Relaxed surfaces of Sr5O4 (I4/m)

Miller indices refer to the conventional cell with roughly a = 8.4 Å, c = 5.3 Å. A slab's termination, or an adsorbate's site, needn't be the most stable one. Unless it was free, the lattice is the bulk crystal's, which may come from another functional.

A (001) slab (16 O and 20 Sr atoms), relaxed in r2SCAN:
36
Lattice="8.3268 0 0 0 8.3268 0 0 0 23.2508" pbc="T T F"
Sr 0 0 7.637
Sr 3.215 1.537 7.689
Sr 6.79 3.215 7.689
Sr 1.537 5.111 7.689
Sr 5.111 6.79 7.689
O 5.862 0.821 7.87
O 0.821 2.465 7.87
O 7.506 5.862 7.87
O 2.465 7.506 7.87
Sr 5.742 0.911 10.315
O 3.331 1.681 10.256
Sr 0.911 2.585 10.315
O 6.646 3.331 10.256
Sr 4.163 4.163 10.281
O 1.681 4.996 10.256
Sr 7.415 5.742 10.315
O 4.996 6.646 10.256
Sr 2.585 7.415 10.315
Sr 3.252 1.578 12.936
Sr 6.749 3.252 12.936
Sr 1.578 5.075 12.936
Sr 5.075 6.749 12.936
Sr 0 0 12.97
O 5.844 0.833 12.994
O 0.833 2.483 12.994
O 7.494 5.844 12.994
O 2.483 7.494 12.994
O 3.343 1.699 15.381
O 6.628 3.343 15.381
O 1.699 4.984 15.381
O 4.984 6.628 15.381
Sr 5.7 0.948 15.562
Sr 0.948 2.626 15.562
Sr 4.163 4.163 15.614
Sr 7.379 5.7 15.562
Sr 2.626 7.379 15.562

A (110) slab (24 O and 30 Sr atoms), relaxed in r2SCAN:
54
Lattice="6.4433 0 0 2.1918 9.5655 0 0 0 33.0637" pbc="T T F"
Sr 0.331 0.163 7.766
Sr 1.225 3.611 8.889
Sr 5.682 7.928 8.881
O 2.027 1.12 9.044
O 6.688 5.819 9.278
O 7.617 9.119 9.883
Sr 4.171 1.919 10.052
Sr 2.243 6.663 10.218
O 3.106 4.242 10.292
Sr 1.065 0.514 11.13
Sr 5.31 5.178 11.07
O 4.419 7.662 11.131
O 6.384 2.874 11.207
O 3.231 1.408 12.407
Sr 1.99 3.781 12.412
Sr 6.37 8.529 12.377
O 7.636 6.28 12.518
Sr 5.326 2.381 13.531
Sr 3.264 7.169 13.616
Sr 2.263 1.013 14.77
O 1.1 3.348 14.795
Sr 6.604 5.793 14.779
O 5.432 8.145 14.766
O 4.294 1.905 15.949
O 2.194 6.706 15.964
Sr 3.241 4.299 16.088
Sr 7.542 9.085 16.058
Sr 6.457 2.875 16.976
Sr 4.348 7.654 17.006
O 1.061 0.468 17.099
O 5.404 5.269 17.114
Sr 3.094 1.381 18.284
O 2.155 3.826 18.269
Sr 7.435 6.161 18.294
O 6.458 8.594 18.297
Sr 6.434 0.005 19.448
Sr 4.372 4.794 19.533
O 2.062 0.894 20.546
Sr 1.265 3.394 20.652
O 6.467 5.766 20.657
Sr 5.52 8.211 20.687
O 3.314 4.3 21.857
Sr 2.19 6.66 21.933
O 7.47 9.077 21.932
Sr 4.388 1.996 21.993
Sr 1.012 0.511 22.846
O 6.592 2.932 22.772
Sr 5.527 5.255 23.012
O 4.273 7.621 23.181
O 3.01 1.355 23.785
O 7.671 6.054 24.02
Sr 2.029 3.563 24.175
Sr 6.207 8.811 24.182
Sr 2.924 7.011 25.297

A (112) slab (20 O and 25 Sr atoms), relaxed in r2SCAN:
45
Lattice="6.4433 0 0 0 11.7758 0 0 0 27.7345" pbc="T T F"
Sr 3.863 1.038 7.799
O 4.643 10.717 8.506
Sr 5.593 8.556 8.559
O 5.599 2.022 8.997
Sr 0.326 11.728 9.075
Sr 1.035 3.407 9.485
O 1.084 9.324 9.773
O 2.352 1.216 9.925
Sr 2.273 7.034 10.11
Sr 3.208 10.495 10.432
O 3.131 4.767 10.759
Sr 4.282 2.547 10.946
O 4.353 8.214 10.898
Sr 5.308 5.861 11.359
O 0.019 3.537 11.939
Sr 0.052 9.266 11.987
O 1.162 7.076 12.398
Sr 1.236 1.2 12.465
Sr 2.017 4.718 12.882
O 2.172 10.601 12.973
O 3.25 2.333 13.412
Sr 3.243 8.368 13.42
Sr 4.318 0 13.867
Sr 5.392 3.408 14.315
O 5.385 9.443 14.322
O 0.02 1.175 14.761
Sr 0.175 7.058 14.852
O 1.03 4.7 15.337
Sr 0.956 10.576 15.27
Sr 2.14 2.51 15.747
O 2.173 8.239 15.795
Sr 3.328 5.915 16.375
O 4.282 3.562 16.837
Sr 4.353 9.229 16.788
O 5.504 7.009 16.975
Sr 5.427 1.281 17.303
Sr 6.362 4.741 17.624
O 6.283 10.56 17.81
O 1.108 2.452 17.961
Sr 1.157 8.369 18.25
Sr 1.866 0.048 18.66
O 3.036 9.754 18.737
O 3.992 1.059 19.228
Sr 3.042 3.22 19.176
Sr 4.773 10.738 19.935

A (100) slab (12 O and 15 Sr atoms), relaxed in r2SCAN with the first 9 atoms held:
27
Lattice="5.2339 0 0 0 8.3268 0 0 0 27.0474" pbc="T T F"
Sr 2.617 4.163 11.863
O 2.617 1.654 12.706
Sr 0 1.572 12.778
Sr 2.617 7.412 13.435
O 0 7.484 13.517
O 2.617 5.006 14.373
Sr 0 5.078 14.455
Sr 2.617 2.591 15.112
O 0 2.51 15.184
Sr 0 7.982 7.635
Sr 2.617 5.616 8.674
O 0 5.821 8.699
Sr 0 3.277 9.185
O 2.617 3.385 9.571
O 0 0.792 9.972
Sr 2.617 0.971 10.186
O 2.617 6.683 10.99
Sr 0 6.771 10.973
Sr 0 8.314 16.047
O 0 5.81 16.975
Sr 2.617 5.679 17.1
O 2.617 3.223 17.456
Sr 0 3.218 17.593
O 0 0.857 18.324
Sr 2.617 1.049 18.709
O 2.617 7.045 19.047
Sr 0 6.956 19.253

A (121) slab (16 O and 20 Sr atoms), relaxed in r2SCAN with the first 13 atoms held:
36
Lattice="6.4433 0 0 3.1886 9.2809 0 0 0 27.4987" pbc="T T F"
O 6.418 7.398 12.246
O 9.618 9.268 12.24
O 3.203 1.823 12.263
O 6.403 3.693 12.256
Sr 1.042 1.907 13.675
Sr 7.58 9.217 13.73
Sr 7.366 5.572 13.807
Sr 4.251 7.394 13.768
Sr 4.272 3.601 13.862
O 5.355 1.814 15.281
O 2.111 3.684 15.274
O 5.329 5.52 15.297
O 8.528 7.39 15.291
Sr 2.793 4.659 7.793
Sr 3.167 9.126 7.819
Sr 6.455 7.342 7.922
O 7.595 5.662 9.288
O 4.433 7.625 9.262
O 7.672 9.041 9.258
O 4.029 3.876 9.592
Sr 5.099 1.924 10.585
Sr 5.457 5.494 10.62
Sr 8.681 7.416 10.705
Sr 2.019 3.679 10.828
Sr 5.43 9.187 10.841
Sr 3.163 5.666 16.678
Sr 3.246 1.776 16.77
Sr 6.155 0.013 16.891
Sr 6.258 7.217 16.912
Sr 6.713 3.621 17.013
O 1.222 1.603 17.934
O 7.645 5.639 18.011
O 4.017 7.58 18.26
O 7.245 8.98 18.294
Sr 2.021 0.09 19.512
Sr 8.47 7.147 19.572
